Relaxed surfaces of BeGeP2 (I-42d)

Miller indices refer to the conventional cell with roughly a = 5.2 Å, c = 10.2 Å. A slab's termination, or an adsorbate's site, needn't be the most stable one. Unless it was free, the lattice is the bulk crystal's, which may come from another functional.

A (110) slab with CO added as an adsorbate (Be6CGe6OP12), relaxed in r2SCAN with the first 12 atoms held:
26
Lattice="6.3621 0 0 -2.1371 5.9924 0 0 0 23.2522" pbc="T T F"
P 0.017 2.316 5.643
P 2.005 5.196 5.601
Ge 6.082 0.097 6.172
Be 1.927 3.166 6.199
P 3.18 2.124 7.549
Be 1.152 5.947 7.536
Ge -1.019 2.973 7.612
P -0.917 5.287 7.699
P 2.217 5.276 9.333
Ge 2.171 2.95 9.488
Be -2.081 5.971 9.463
P -0.012 2.145 9.558
P -1.074 5.138 11.187
Be -1.012 2.973 11.29
Ge 1.107 5.949 11.266
P 3.287 2.279 11.416
P 0.145 2.288 13.066
Ge -2.084 5.962 13.125
Be 2.219 2.957 13.198
P 2.11 5.122 13.189
Ge 4.994 3.075 14.599
Be 3.128 0.024 14.794
P 3.045 2.19 15.134
P -1.091 5.296 15.11
C 1.681 5.526 16.332
O 2.001 5.329 17.396

A (110) slab with CO added as an adsorbate (Be6CGe6OP12), relaxed in r2SCAN with the first 12 atoms held:
26
Lattice="6.3621 0 0 -2.1371 5.9924 0 0 0 23.2522" pbc="T T F"
P 0.017 2.316 5.643
P 2.005 5.196 5.601
Ge 6.082 0.097 6.172
Be 1.927 3.166 6.199
P 3.18 2.124 7.549
Be 1.152 5.947 7.536
Ge -1.019 2.973 7.612
P -0.917 5.287 7.699
P 2.217 5.276 9.333
Ge 2.171 2.95 9.488
Be -2.081 5.971 9.463
P -0.012 2.145 9.558
P -1.08 5.139 11.202
Be -0.996 2.97 11.308
Ge 1.098 5.94 11.26
P 3.305 2.276 11.403
P 0.055 2.318 13.075
Be 2.09 2.973 13.058
P 2.16 5.129 13.196
Ge -2.003 5.991 13.179
Be 2.955 0.03 14.56
P 3.397 2.155 14.77
P -1.038 5.307 15.166
Ge -0.612 2.947 15.297
C 2.709 2.39 16.3
O 2.375 2.559 17.383

A (110) slab with CO added as an adsorbate (Be6CGe6OP12), relaxed in r2SCAN with the first 12 atoms held:
26
Lattice="6.3621 0 0 -2.1371 5.9924 0 0 0 23.2522" pbc="T T F"
P 0.017 2.316 5.643
P 2.005 5.196 5.601
Ge 6.082 0.097 6.172
Be 1.927 3.166 6.199
P 3.18 2.124 7.549
Be 1.152 5.947 7.536
Ge -1.019 2.973 7.612
P -0.917 5.287 7.699
P 2.217 5.276 9.333
Ge 2.171 2.95 9.488
Be -2.081 5.971 9.463
P -0.012 2.145 9.558
P -1.075 5.142 11.198
Be -1.01 2.968 11.289
Ge 1.109 5.949 11.269
P 3.284 2.282 11.425
P 0.141 2.301 13.02
Ge -2.082 5.977 13.139
Be 2.211 2.935 13.228
P 2.119 5.119 13.213
Be 3.021 0.197 14.561
Ge 5.105 3.079 14.683
P 3.067 2.217 15.142
P -1.03 5.358 15.117
C -0.206 2.457 16.506
O -0.026 2.255 17.599

A (110) slab with CO added as an adsorbate (Be6CGe6OP12), relaxed in r2SCAN with the first 12 atoms held:
26
Lattice="6.3621 0 0 -2.1371 5.9924 0 0 0 23.2522" pbc="T T F"
P 0.017 2.316 5.643
P 2.005 5.196 5.601
Ge 6.082 0.097 6.172
Be 1.927 3.166 6.199
P 3.18 2.124 7.549
Be 1.152 5.947 7.536
Ge -1.019 2.973 7.612
P -0.917 5.287 7.699
P 2.217 5.276 9.333
Ge 2.171 2.95 9.488
Be -2.081 5.971 9.463
P -0.012 2.145 9.558
P -1.071 5.125 11.2
Ge 1.089 5.957 11.239
Be -0.989 2.955 11.317
P 3.305 2.279 11.409
Be 2.078 2.982 13.037
P 0.047 2.285 13.101
P 2.169 5.15 13.115
Ge -1.97 5.952 13.192
Be 0.989 5.301 14.866
P 3.2 2.084 14.972
P -1.06 5.223 15.201
Ge -0.786 2.846 15.296
C 2.498 3.409 15.585
O 1.901 4.392 15.955
